Relaxed structures from a DFT study of Ir (Fm-3m); in tension along [110]

They can include metastable forms, forms that only their symmetry keeps from distorting, and reference structures, such as a clean host or a free molecule. Many lattices were held, and may come from another functional.

The crystal (Ir), relaxed in r2SCAN with its tensile strain held at 1% and its other strains free:
{"group": "Immm", "cell": {"a": 2.715, "b": 2.745, "c": 3.83}, "sites": [["Ir", "2a", 0, 0, 0]]}

The crystal (Ir), relaxed in r2SCAN with its tensile strain held at 2.5% and its other strains free:
{"group": "Immm", "cell": {"a": 2.711, "b": 2.786, "c": 3.809}, "sites": [["Ir", "2a", 0, 0, 0]]}

The crystal (Ir), relaxed in r2SCAN with its tensile strain held at 5% and its other strains free:
{"group": "Immm", "cell": {"a": 2.702, "b": 2.854, "c": 3.778}, "sites": [["Ir", "2a", 0, 0, 0]]}

The crystal (Ir), relaxed in r2SCAN with its tensile strain held at 7.5% and its other strains free:
{"group": "Immm", "cell": {"a": 2.694, "b": 2.922, "c": 3.738}, "sites": [["Ir", "2a", 0, 0, 0]]}

The crystal (Ir), relaxed in r2SCAN with its tensile strain held at 12.5% and its other strains free:
{"group": "Immm", "cell": {"a": 2.673, "b": 3.057, "c": 3.643}, "sites": [["Ir", "2a", 0, 0, 0]]}

The crystal (Ir), relaxed in r2SCAN with its tensile strain held at 8.75% and its other strains free:
{"group": "Immm", "cell": {"a": 2.689, "b": 2.956, "c": 3.717}, "sites": [["Ir", "2a", 0, 0, 0]]}

The crystal (Ir), relaxed in r2SCAN with its tensile strain held at 11.25% and its other strains free:
{"group": "Immm", "cell": {"a": 2.679, "b": 3.023, "c": 3.669}, "sites": [["Ir", "2a", 0, 0, 0]]}

The crystal (Ir), relaxed in r2SCAN with its tensile strain held at 10% and its other strains free:
{"group": "Immm", "cell": {"a": 2.684, "b": 2.99, "c": 3.694}, "sites": [["Ir", "2a", 0, 0, 0]]}

The crystal (Ir), relaxed in PBEsol with its tensile strain held at 1% and its other strains free:
{"group": "Immm", "cell": {"a": 2.705, "b": 2.735, "c": 3.816}, "sites": [["Ir", "2a", 0, 0, 0]]}

The crystal (Ir), relaxed in PBEsol with its tensile strain held at 2.5% and its other strains free:
{"group": "Immm", "cell": {"a": 2.701, "b": 2.776, "c": 3.795}, "sites": [["Ir", "2a", 0, 0, 0]]}

The crystal (Ir), relaxed in PBEsol with its tensile strain held at 5% and its other strains free:
{"group": "Immm", "cell": {"a": 2.693, "b": 2.843, "c": 3.761}, "sites": [["Ir", "2a", 0, 0, 0]]}

The crystal (Ir), relaxed in PBEsol with its tensile strain held at 7.5% and its other strains free:
{"group": "Immm", "cell": {"a": 2.685, "b": 2.911, "c": 3.723}, "sites": [["Ir", "2a", 0, 0, 0]]}

The crystal (Ir), relaxed in PBEsol with its tensile strain held at 12.5% and its other strains free:
{"group": "Immm", "cell": {"a": 2.666, "b": 3.047, "c": 3.627}, "sites": [["Ir", "2a", 0, 0, 0]]}

The crystal (Ir), relaxed in PBEsol with its tensile strain held at 8.75% and its other strains free:
{"group": "Immm", "cell": {"a": 2.681, "b": 2.945, "c": 3.702}, "sites": [["Ir", "2a", 0, 0, 0]]}

The crystal (Ir), relaxed in PBEsol with its tensile strain held at 11.25% and its other strains free:
{"group": "Immm", "cell": {"a": 2.671, "b": 3.013, "c": 3.654}, "sites": [["Ir", "2a", 0, 0, 0]]}

The crystal (Ir), relaxed in PBEsol with its tensile strain held at 10% and its other strains free:
{"group": "Immm", "cell": {"a": 2.676, "b": 2.979, "c": 3.679}, "sites": [["Ir", "2a", 0, 0, 0]]}

The crystal (Ir), relaxed in RPBE with its tensile strain held at 1% and its other strains free:
{"group": "Immm", "cell": {"a": 2.745, "b": 2.775, "c": 3.872}, "sites": [["Ir", "2a", 0, 0, 0]]}

The crystal (Ir), relaxed in RPBE with its tensile strain held at 2.5% and its other strains free:
{"group": "Immm", "cell": {"a": 2.74, "b": 2.816, "c": 3.851}, "sites": [["Ir", "2a", 0, 0, 0]]}

The crystal (Ir), relaxed in RPBE with its tensile strain held at 5% and its other strains free:
{"group": "Immm", "cell": {"a": 2.732, "b": 2.885, "c": 3.819}, "sites": [["Ir", "2a", 0, 0, 0]]}

The crystal (Ir), relaxed in RPBE with its tensile strain held at 7.5% and its other strains free:
{"group": "Immm", "cell": {"a": 2.724, "b": 2.953, "c": 3.78}, "sites": [["Ir", "2a", 0, 0, 0]]}

The crystal (Ir), relaxed in RPBE with its tensile strain held at 12.5% and its other strains free:
{"group": "Immm", "cell": {"a": 2.704, "b": 3.091, "c": 3.684}, "sites": [["Ir", "2a", 0, 0, 0]]}

The crystal (Ir), relaxed in RPBE with its tensile strain held at 8.75% and its other strains free:
{"group": "Immm", "cell": {"a": 2.719, "b": 2.988, "c": 3.759}, "sites": [["Ir", "2a", 0, 0, 0]]}

The crystal (Ir), relaxed in RPBE with its tensile strain held at 11.25% and its other strains free:
{"group": "Immm", "cell": {"a": 2.709, "b": 3.056, "c": 3.711}, "sites": [["Ir", "2a", 0, 0, 0]]}

The crystal (Ir), relaxed in RPBE with its tensile strain held at 10% and its other strains free:
{"group": "Immm", "cell": {"a": 2.714, "b": 3.022, "c": 3.736}, "sites": [["Ir", "2a", 0, 0, 0]]}
